Relaxed point defects in ThCa2F6 (P63/mmc)

Each is one defect in a periodic cell, named by the atoms that it adds and removes. Nearby atoms may have rearranged, and its site needn't be the most stable one. Unless it was free, the lattice is the bulk crystal's, which may come from another functional.

One Th vacancy (Ca28F84Th13), relaxed in r2SCAN+rVV10:
125
Lattice="-7.6985 -6.6671 0 1.9246 -10.0006 0 -3.8492 0 20.1406" pbc="T T T"
F -5.736 -12.333 0.812
F -1.87 -12.233 0.819
F -3.846 -8.86 0.795
F -0.077 -8.906 0.784
F -5.706 -5.487 0.825
F -1.928 -5.536 0.782
F -0.05 -2.311 0.773
Ca -5.795 -14.518 1.616
Ca -3.852 -11.112 1.577
Ca 0.047 -11.113 1.603
Ca -5.812 -7.789 1.636
Ca -1.963 -7.77 1.579
Ca 0.029 -4.521 1.589
Ca -3.784 -4.415 1.714
F -5.784 -10.064 2.236
F -7.688 -6.68 2.16
F -1.995 -10.027 2.446
F -0.122 -6.754 2.407
F -3.709 -13.296 2.528
F -3.827 -6.556 2.461
F -1.817 -3.395 2.555
F -5.781 -13.86 3.78
F -7.346 -11.341 3.85
F -0.231 -11.129 3.824
F -5.139 -8.168 3.776
F -3.949 -11.063 3.905
F -2.173 -7.973 3.861
F -7.657 -8.897 4.43
F -5.762 -5.587 4.553
Th -3.813 -13.307 5.038
Th -3.77 -6.657 5.037
Th -1.826 -10.09 5.071
Th -1.947 -3.358 5.057
Th -5.787 -9.952 5.213
Th 0.13 -6.578 5.202
F -5.767 -14.438 6.249
F -3.774 -11.065 6.28
F -5.745 -7.819 6.258
F -1.758 -7.81 6.254
F -3.982 -4.523 6.281
F -1.991 -1.059 6.267
F -3.8 -6.695 7.622
F -1.967 -3.334 7.621
F -7.668 -13.345 7.691
F -3.817 -13.309 7.656
F -5.741 -10.006 7.665
F -1.927 -9.978 7.673
F -7.68 -6.659 8.107
Ca -7.704 -11.132 8.41
Ca -5.736 -14.471 8.515
Ca -5.788 -7.747 8.519
Ca -3.807 -4.427 8.548
Ca -1.877 -1.087 8.521
Ca -3.826 -11.125 8.561
Ca -1.937 -7.776 8.551
F -7.767 -15.51 9.34
F -5.756 -12.216 9.3
F -7.692 -9.001 9.299
F -3.85 -8.893 9.316
F -1.914 -5.555 9.3
F -5.655 -5.512 9.326
F -3.828 -2.214 9.32
F -5.751 -14.458 10.879
F -7.691 -11.147 10.893
F -3.834 -11.117 10.896
F -5.777 -7.773 10.881
F -1.942 -7.762 10.908
F -3.805 -4.428 10.911
F -1.894 -1.115 10.886
Ca -5.771 -12.232 11.641
Ca -7.683 -8.914 11.633
Ca -7.688 -15.56 11.652
Ca -3.847 -8.889 11.66
Ca -5.755 -5.555 11.654
Ca -1.901 -5.555 11.657
Ca -3.825 -2.215 11.663
F -7.679 -13.352 12.549
F -5.76 -10.005 12.532
F -1.912 -10.003 12.529
F -7.688 -6.67 12.549
F -3.847 -6.67 12.548
F -5.76 -3.335 12.539
F -1.907 -3.335 12.556
F -7.702 -15.569 13.917
F -5.759 -12.219 13.908
F -7.682 -8.899 13.905
F -3.83 -8.902 13.914
F -5.763 -5.558 13.912
F -1.908 -5.573 13.913
F -3.841 -2.221 13.916
Th -7.685 -13.345 15.142
Th -9.61 -10.008 15.137
Th -5.766 -10.009 15.138
Th -7.69 -6.675 15.128
Th -3.84 -6.673 15.14
Th -5.763 -3.338 15.133
Th -1.911 -10.006 15.158
F -7.686 -8.894 16.349
F -5.772 -5.566 16.349
F -7.676 -15.552 16.363
F -9.613 -12.221 16.355
F -5.765 -12.245 16.357
F -3.855 -8.907 16.351
F -3.83 -2.246 16.352
F -7.693 -13.339 17.725
F -9.604 -10.009 17.723
F -5.781 -10.015 17.712
F -1.91 -10.016 17.692
F -7.699 -6.677 17.715
F -3.838 -6.685 17.695
F -5.752 -3.344 17.706
Ca -9.608 -12.26 18.62
Ca -5.755 -12.237 18.628
Ca -7.706 -8.888 18.617
Ca -3.855 -8.906 18.615
Ca -9.599 -5.555 18.649
Ca -5.774 -5.556 18.614
Ca -3.837 -2.244 18.623
F -3.835 -11.117 19.345
F -5.781 -7.772 19.343
F -9.632 -14.494 19.367
F -7.689 -11.122 19.382
F -9.638 -7.773 19.394
F -3.815 -4.497 19.353
F -7.673 -4.434 19.357
